Relaxed structures: P63/mmc C(0001) on P-4m2 AlInAs2(100) [zincblende (110)]

14 cells of C(0001) on 3 of AlInAs2(100), with [1-100] along [010]; the film is strained by +2.9% and −2.7% in the plane and +0.2% along its normal. The learned potential PET-MAD placed the film on the substrate, for up to three pairs of terminations. DFT then relaxed up to 6 Å on each side of the interface, with the rest of the substrate held and the rest of the film rigid, and the same atoms of each slab alone.

The interface (Al18As36C112In18), relaxed in r2SCAN+rVV10:
184
Lattice="4.1398 0 0 0 17.6946 0 0 0 50.4" pbc="T T F"
As 4.136 1.471 6.505
As 4.136 7.369 6.505
As 4.136 13.268 6.505
Al 2.066 2.555 7.248
Al 2.066 8.454 7.248
Al 2.066 14.352 7.248
In 0.002 0.035 8.737
In 0.002 5.933 8.737
In 0.002 11.831 8.737
As 2.07 4.321 8.916
As 2.07 10.22 8.916
As 2.07 16.118 8.916
As 0 1.577 10.903
As 0 7.475 10.903
As 0 13.373 10.903
Al 2.07 2.933 10.958
Al 2.07 8.831 10.958
Al 2.07 14.729 10.958
In 0 0 13.001
As 2.07 4.297 13.001
In 0 5.898 13.001
As 2.07 10.195 13.001
In 0 11.796 13.001
As 2.07 16.094 13.001
As 0 1.601 15.071
Al 2.07 2.949 15.071
As 0 7.499 15.071
Al 2.07 8.847 15.071
As 0 13.397 15.071
Al 2.07 14.745 15.071
In 0 0 17.141
As 2.07 4.297 17.141
In 0 5.898 17.141
As 2.07 10.195 17.141
In 0 11.796 17.141
As 2.07 16.094 17.141
As 0 1.601 19.21
Al 2.07 2.949 19.21
As 0 7.499 19.21
Al 2.07 8.847 19.21
As 0 13.397 19.21
Al 2.07 14.745 19.21
In 0 0 21.28
As 2.07 4.297 21.28
In 0 5.898 21.28
As 2.07 10.195 21.28
In 0 11.796 21.28
As 2.07 16.094 21.28
As 0 1.601 23.35
Al 2.07 2.949 23.35
As 0 7.499 23.35
Al 2.07 8.847 23.35
As 0 13.397 23.35
Al 2.07 14.745 23.35
As 2.072 4.286 25.433
In 0.002 5.9 25.42
As 2.069 10.181 25.436
In 4.139 11.797 25.421
As 2.074 16.072 25.441
In 0.003 17.69 25.42
As 0.004 1.611 27.516
As 0.002 7.507 27.521
As 0 13.404 27.527
Al 2.074 2.982 27.564
Al 2.072 8.877 27.566
Al 2.07 14.775 27.578
In 0.003 5.501 29.159
In 0.002 11.387 29.152
In 4.137 17.306 29.162
As 2.073 4.097 29.761
As 2.072 9.989 29.767
As 2.066 15.904 29.767
C 0.692 0.142 33.268
C 3.441 0.139 33.268
C 1.373 1.406 33.266
C 2.762 1.404 33.266
C 0.689 2.668 33.278
C 3.44 2.668 33.279
C 1.368 3.932 33.287
C 2.757 3.929 33.288
C 0.685 5.194 33.282
C 3.435 5.193 33.282
C 1.364 6.458 33.273
C 2.754 6.457 33.272
C 0.686 7.723 33.277
C 3.436 7.72 33.276
C 1.367 8.985 33.282
C 2.758 8.985 33.281
C 0.689 10.25 33.279
C 3.438 10.25 33.279
C 1.367 11.515 33.269
C 2.757 11.515 33.269
C 0.688 12.78 33.263
C 3.437 12.78 33.262
C 1.368 14.045 33.265
C 2.757 14.044 33.265
C 0.688 15.308 33.274
C 3.438 15.307 33.275
C 1.369 16.571 33.276
C 2.759 16.571 33.277
C 0.865 0.137 36.67
C 2.255 0.135 36.671
C 0.184 1.401 36.668
C 2.934 1.4 36.669
C 0.865 2.664 36.673
C 2.255 2.664 36.672
C 0.184 3.927 36.67
C 2.933 3.929 36.669
C 0.866 5.191 36.672
C 2.256 5.194 36.673
C 0.185 6.455 36.668
C 2.934 6.458 36.669
C 0.864 7.719 36.67
C 2.254 7.722 36.671
C 0.185 8.982 36.671
C 2.934 8.986 36.668
C 0.862 10.248 36.671
C 2.252 10.248 36.669
C 0.182 11.511 36.669
C 2.932 11.511 36.671
C 0.861 12.775 36.668
C 2.252 12.775 36.668
C 0.184 14.039 36.672
C 2.934 14.038 36.67
C 0.864 15.303 36.669
C 2.255 15.302 36.669
C 0.185 16.568 36.672
C 2.934 16.566 36.67
C 0.553 0.128 40.033
C 3.303 0.128 40.033
C 1.233 1.392 40.033
C 2.623 1.392 40.033
C 0.553 2.656 40.033
C 3.303 2.656 40.033
C 1.233 3.92 40.033
C 2.623 3.92 40.033
C 0.553 5.184 40.033
C 3.303 5.184 40.033
C 1.233 6.448 40.033
C 2.623 6.448 40.033
C 0.553 7.711 40.033
C 3.303 7.711 40.033
C 1.233 8.975 40.033
C 2.623 8.975 40.033
C 0.553 10.239 40.033
C 3.303 10.239 40.033
C 1.233 11.503 40.033
C 2.623 11.503 40.033
C 0.553 12.767 40.033
C 3.303 12.767 40.033
C 1.233 14.031 40.033
C 2.623 14.031 40.033
C 0.553 15.295 40.033
C 3.303 15.295 40.033
C 1.233 16.559 40.033
C 2.623 16.559 40.033
C 0.637 0.118 43.569
C 2.027 0.118 43.569
C 2.707 1.382 43.569
C 4.097 1.382 43.569
C 0.637 2.646 43.569
C 2.027 2.646 43.569
C 2.707 3.91 43.569
C 4.097 3.91 43.569
C 0.637 5.174 43.569
C 2.027 5.173 43.569
C 2.707 6.438 43.569
C 4.097 6.437 43.569
C 0.637 7.701 43.569
C 2.027 7.701 43.569
C 2.707 8.965 43.569
C 4.097 8.965 43.569
C 0.637 10.229 43.569
C 2.027 10.229 43.569
C 2.707 11.493 43.569
C 4.097 11.493 43.569
C 0.637 12.757 43.569
C 2.027 12.757 43.569
C 2.707 14.021 43.569
C 4.097 14.021 43.569
C 0.637 15.285 43.569
C 2.027 15.285 43.569
C 2.707 16.549 43.569
C 4.097 16.549 43.569

The interface (Al18As36C112In18), relaxed in r2SCAN+rVV10:
184
Lattice="4.1398 0 0 0 17.6946 0 0 0 50.4" pbc="T T F"
As 2.068 4.077 6.53
As 2.068 9.975 6.53
As 2.068 15.873 6.53
In 4.138 5.458 7.185
In 4.138 11.357 7.185
In 4.138 17.255 7.185
Al 2.072 2.947 8.712
Al 2.072 8.846 8.712
Al 2.072 14.744 8.712
As 0.001 1.599 8.776
As 0.001 7.498 8.776
As 0.001 13.396 8.776
As 2.074 4.267 10.834
As 2.074 10.165 10.834
As 2.074 16.063 10.834
In 0.004 5.884 10.872
In 0.004 11.782 10.872
In 0.004 17.68 10.872
As 0 1.601 12.917
Al 2.07 2.949 12.917
As 0 7.499 12.917
Al 2.07 8.847 12.917
As 0 13.397 12.917
Al 2.07 14.745 12.917
In 0 0 14.987
As 2.07 4.297 14.987
In 0 5.898 14.987
As 2.07 10.195 14.987
In 0 11.796 14.987
As 2.07 16.094 14.987
As 0 1.601 17.057
Al 2.07 2.949 17.057
As 0 7.499 17.057
Al 2.07 8.847 17.057
As 0 13.397 17.057
Al 2.07 14.745 17.057
In 0 0 19.127
As 2.07 4.297 19.127
In 0 5.898 19.127
As 2.07 10.195 19.127
In 0 11.796 19.127
As 2.07 16.094 19.127
As 0 1.601 21.197
Al 2.07 2.949 21.197
As 0 7.499 21.197
Al 2.07 8.847 21.197
As 0 13.397 21.197
Al 2.07 14.745 21.197
In 0 0 23.267
As 2.07 4.297 23.267
In 0 5.898 23.267
As 2.07 10.195 23.267
In 0 11.796 23.267
As 2.07 16.094 23.267
Al 2.078 2.938 25.323
Al 2.077 8.835 25.322
Al 2.077 14.736 25.322
As 0.008 1.566 25.387
As 0.007 7.462 25.388
As 0.007 13.365 25.385
As 2.082 4.321 27.387
As 2.083 10.219 27.384
As 2.083 16.113 27.388
In 0.013 0.035 27.567
In 0.013 5.931 27.568
In 0.014 11.833 27.565
Al 2.085 8.435 29.049
Al 2.083 2.548 29.062
Al 2.088 14.34 29.064
As 0.013 1.459 29.816
As 0.015 7.353 29.815
As 0.018 13.247 29.821
C 0.831 1.114 33.413
C 3.582 1.112 33.415
C 1.512 2.377 33.407
C 2.902 2.375 33.407
C 0.833 3.642 33.398
C 3.582 3.639 33.398
C 1.513 4.906 33.399
C 2.903 4.904 33.399
C 0.833 6.169 33.4
C 3.583 6.168 33.403
C 1.513 7.433 33.399
C 2.904 7.432 33.401
C 0.833 8.697 33.396
C 3.583 8.696 33.396
C 1.511 9.962 33.391
C 2.902 9.959 33.391
C 0.831 11.226 33.395
C 3.581 11.224 33.395
C 1.512 12.489 33.398
C 2.901 12.488 33.4
C 0.83 13.752 33.403
C 3.58 13.752 33.406
C 1.509 15.016 33.399
C 2.901 15.016 33.401
C 0.833 16.282 33.4
C 3.583 16.28 33.399
C 1.512 17.546 33.406
C 2.902 17.543 33.407
C 1.047 1.133 36.814
C 2.437 1.133 36.816
C 0.366 2.396 36.815
C 3.115 2.397 36.814
C 1.046 3.659 36.812
C 2.436 3.661 36.813
C 0.366 4.923 36.811
C 3.115 4.925 36.811
C 1.045 6.188 36.809
C 2.435 6.189 36.81
C 0.366 7.452 36.809
C 3.116 7.453 36.808
C 1.046 8.716 36.808
C 2.437 8.717 36.807
C 0.366 9.979 36.807
C 3.115 9.981 36.808
C 1.046 11.243 36.808
C 2.436 11.245 36.808
C 0.366 12.507 36.811
C 3.116 12.509 36.809
C 1.046 13.771 36.81
C 2.437 13.773 36.811
C 0.368 15.035 36.813
C 3.117 15.037 36.812
C 1.045 16.3 36.813
C 2.435 16.3 36.814
C 0.366 17.564 36.815
C 3.116 17.563 36.815
C 0.833 1.131 40.179
C 3.583 1.132 40.179
C 1.513 2.396 40.179
C 2.903 2.395 40.179
C 0.833 3.659 40.179
C 3.583 3.659 40.179
C 1.513 4.923 40.179
C 2.903 4.923 40.179
C 0.833 6.187 40.179
C 3.583 6.187 40.179
C 1.513 7.451 40.179
C 2.903 7.451 40.179
C 0.833 8.715 40.179
C 3.583 8.715 40.179
C 1.513 9.979 40.179
C 2.903 9.979 40.179
C 0.833 11.243 40.179
C 3.583 11.243 40.179
C 1.513 12.507 40.179
C 2.903 12.507 40.179
C 0.833 13.771 40.179
C 3.583 13.771 40.179
C 1.513 15.034 40.179
C 2.903 15.034 40.179
C 0.833 16.298 40.179
C 3.583 16.298 40.179
C 1.513 17.562 40.179
C 2.903 17.562 40.179
C 0.917 1.121 43.715
C 2.307 1.121 43.715
C 0.237 2.385 43.715
C 2.987 2.385 43.715
C 0.917 3.649 43.715
C 2.307 3.649 43.715
C 0.237 4.913 43.715
C 2.987 4.913 43.715
C 0.917 6.177 43.715
C 2.307 6.177 43.715
C 0.237 7.441 43.715
C 2.987 7.441 43.715
C 0.917 8.705 43.715
C 2.307 8.705 43.715
C 0.237 9.969 43.715
C 2.987 9.969 43.715
C 0.917 11.233 43.715
C 2.307 11.233 43.715
C 0.237 12.496 43.715
C 2.987 12.496 43.715
C 0.917 13.76 43.715
C 2.307 13.76 43.715
C 0.237 15.024 43.715
C 2.987 15.024 43.715
C 0.917 16.288 43.715
C 2.307 16.288 43.715
C 0.237 17.552 43.715
C 2.987 17.552 43.715
